Monoclinic Na2Li2Ca4SbAsP2 from first principles

Na2Li2Ca4SbAsP2 was modelled from NaCaP (F-43m; itself a constructed crystal) by replacing 50% of the P by As in an ordered pattern, then making a 2 + 2 superlattice of Na and Li (100) planes ({110} on the underlying cubic axes), then replacing 50% of the As by Sb in an ordered pattern.

Our DFT code relaxed the cell in HSE06, with our DFT code's soft PAW datasets, plane waves to 420 eV, Gaussian smearing of 0.02 eV, and energies, forces and stresses corrected to twice the k-points along each axis by r2SCAN's change. A copy was also relaxed with r2SCAN (our DFT code) and the machine-learned potential PET-MAD-S 1.6.

Computing times, on virtual CPUs of a shared AMD EPYC server
Method | k-points | One run
HSE06 (our DFT code) | 4×3×2 | 79 s on 2 CPUs
r2SCAN (our DFT code) | 6×4×3 | 2.1 min on 1 CPU
LAK (VASP) | 6×4×3 | not given
HSEsol (our DFT code) | 4×3×2 | 72 s on 2 CPUs
PET-MAD-S 1.6 | n/a | under 1 s on 1 CPU
One run is the wall time to compute the 12-atom cell from scratch, at fixed geometry with those k-points, plus any analysis of its bands, orbitals and charges, which differs between methods. Semilocal runs correct the energies, forces and stresses of HSE06 (our DFT code) and HSEsol (our DFT code) for a coarse k-mesh, and a single run's time leaves them out.

Spin-orbit coupling is left out of the properties listed below, though the crystal holds Sb. The formation energy's elemental references include orthorhombic P. The HSE06 k-mesh is coarse, which can put its gap about 0.05 eV off.

The crystal is monoclinic (Pm). Its primitive cell in extended XYZ format, in Å:
12
Lattice="4.8213 0 0 0 6.8332 0.0132 0 0.0186 9.648" pbc="T T T"
Li 0 6.806 9.62
Li 2.411 3.567 2.496
Na 0 6.785 4.812
Na 2.411 3.397 7.2
Sb 2.411 5.174 0.085
As 2.411 5.085 4.756
P 0 1.776 2.439
P 0 1.649 7.255
Ca 0 3.223 0.04
Ca 0 3.353 4.806
Ca 2.411 0.222 2.476
Ca 2.411 0.064 7.159

Band gap (eV): HSE06 gives 1.97, r2SCAN gives 1.73
Formation energy (eV/atom): HSE06 gives −0.953, r2SCAN gives −1.028, PET-MAD-S 1.6 gives −1.029
Volume per atom (Å³): HSE06 gives 26.49, r2SCAN gives 26.44, PET-MAD-S 1.6 gives 26.41
Bulk modulus (GPa): PET-MAD-S 1.6 gives 37

In HSE06 the gap is direct in this ordered cell.

At 0 K, HSE06 finds no imaginary vibration at the zone centre.